Computed properties of Fr2AsOF5 (I4mm)

The starting structure is a guess, made by putting other elements into another crystal's structure, with its cell estimated from like compounds, by learned potentials and a fit to DFT's volumes.

Structure relaxed by HSE06 in our DFT code. Relaxed separately: r2SCAN (our DFT code) and the machine-learned potential PET-MAD-S 1.6.

Computing times, on virtual CPUs of a shared AMD EPYC server
Method | k-points | One run
HSE06 (our DFT code) | 6×6×6 | 68 s on 8 CPUs
HSE06 (VASP) | 3×3×3 | not given
r2SCAN (our DFT code) | 6×6×6 | 90 s on 1 CPU
r2SCAN+D4 (our DFT code) | 6×6×6 | 45 s on 1 CPU
MVS (VASP) | 6×6×6 | not given
HISS (our DFT code) | 3×3×3 | 1.8 min on 1 CPU
HSE06+BSE (VASP) | 5×5×5 | not given
PET-MAD-S 1.6 | n/a | under 1 s on 1 CPU
One run is the wall time to compute the 9-atom cell from scratch, at fixed geometry with those k-points, plus any analysis of its bands, orbitals and charges, which differs between methods. Semilocal runs correct the energies, forces and stresses of HSE06 (VASP) and HISS (our DFT code) for a coarse k-mesh, and a single run's time leaves them out. The time of a method with +BSE in its name includes its semilocal bands and screening, but not the run whose gap it borrows.

The crystal is tetragonal (I4mm). Its primitive cell in JSON:
{"lattice_angstrom": [[0.0, 4.905, -4.561], [0.0, 4.905, 4.561], [4.561, -4.905, 0.0]], "species": ["O", "F", "F", "F", "F", "F", "As", "Fr", "Fr"], "fractional": [[0.0676, 0.0676, 0.0], [0.4208, 0.4208, 0.0], [0.4536, 0.4536, 0.3917], [0.4536, 0.0619, 0.0], [0.0619, 0.0619, 0.6083], [0.0619, 0.4536, 0.0], [0.2363, 0.2363, 0.0], [0.5001, 0.0001, 0.5], [0.0001, 0.5001, 0.5]]}

As has 5 F at 1.80 to 1.81 and 1 O at 1.66 Å.

Property | Method and value
Band gap (eV) | HSE06 gives 5.18, r2SCAN gives 4.00
Formation energy (eV/atom) | HSE06 gives −2.405, r2SCAN gives −2.525
Volume per atom (Å³) | HSE06 gives 22.67, r2SCAN gives 21.83, PET-MAD-S 1.6 gives 21.14
Bulk modulus (GPa) | PET-MAD-S 1.6 gives 23
Harmonic-mean electron mass (m_e) | HSE06 gives 0.555, r2SCAN gives 0.658

In HSE06 the gap is indirect. Excitons were added by the Bethe-Salpeter equation (HSE06+BSE, in VASP), on PBEsol bands moved rigidly to the gap of HSE06. In tests, such excitons' binding energies lay up to 35% above those of published calculations. The ions are held still. In a polar crystal their screening weakens the real binding, at times severalfold if it is well under 1 eV. The equation's k-mesh and limited bands can put its refractive index 5% off, or 10% near the absorption edge. HSE06's gap is often 1 to 3 eV too narrow in a wide-gap crystal, and about 1 eV in a thin film, which puts the excitons too low by as much, and an index up to 15% too high. In HSE06+BSE, the lowest direct exciton's binding energy is 2.59 eV, the lowest bright exciton's energy is 2.67 eV and the mean refractive index at 589 nm is 1.57. The binding energy counts from the smallest direct gap, and that exciton is bright.

At 0 K, PBEsol in the program VASP finds no imaginary vibration at the zone centre.